Relaxed crystal structures

Sn3As4 (P-43m), relaxed in r2SCAN+rVV10:
{"group": "P-43m", "cell": {"a": 5.777}, "sites": [["Sn", "3c", 0, 0.5, 0.5], ["As", "4e", 0.2141, 0.2141, 0.2141]]}

SiAs (C2/m), relaxed in r2SCAN+rVV10:
{"group": "C2/m", "cell": {"a": 16.239, "b": 3.67, "c": 9.635, "beta": 107.09}, "sites": [["Si", "4i", 0.0665, 0, 0.0901], ["Si", "4i", 0.132, 0.5, 0.4146], ["Si", "4i", 0.2371, 0.5, 0.2937], ["As", "4i", 0.0384, 0, 0.3218], ["As", "4i", 0.1504, 0.5, 0.0477], ["As", "4i", 0.1658, 0.5, 0.6716]]}

SiAsH (P213), relaxed in r2SCAN+rVV10:
{"group": "P2_13", "cell": {"a": 5.887}, "sites": [["Si", "4a", 0.154, 0.154, 0.154], ["As", "4a", 0.7254, 0.7254, 0.7254], ["H", "4a", 0.2996, 0.2996, 0.2996]]}

SiAsH (R-3), relaxed in r2SCAN+rVV10:
{"group": "R-3", "cell": {"a": 10.228, "c": 10.459}, "sites": [["Si", "18f", 0.2409, 0.9412, 0.1091], ["As", "18f", 0.2212, 0.9778, 0.6297], ["H", "18f", 0.1408, 1.0024, 0.1451]]}

SiAsH (R-3), relaxed in r2SCAN:
{"group": "R-3", "cell": {"a": 10.336, "c": 10.489}, "sites": [["Si", "18f", 0.2412, 0.9406, 0.1084], ["As", "18f", 0.2227, 0.9769, 0.6288], ["H", "18f", 0.1431, 0.0016, 0.1453]]}
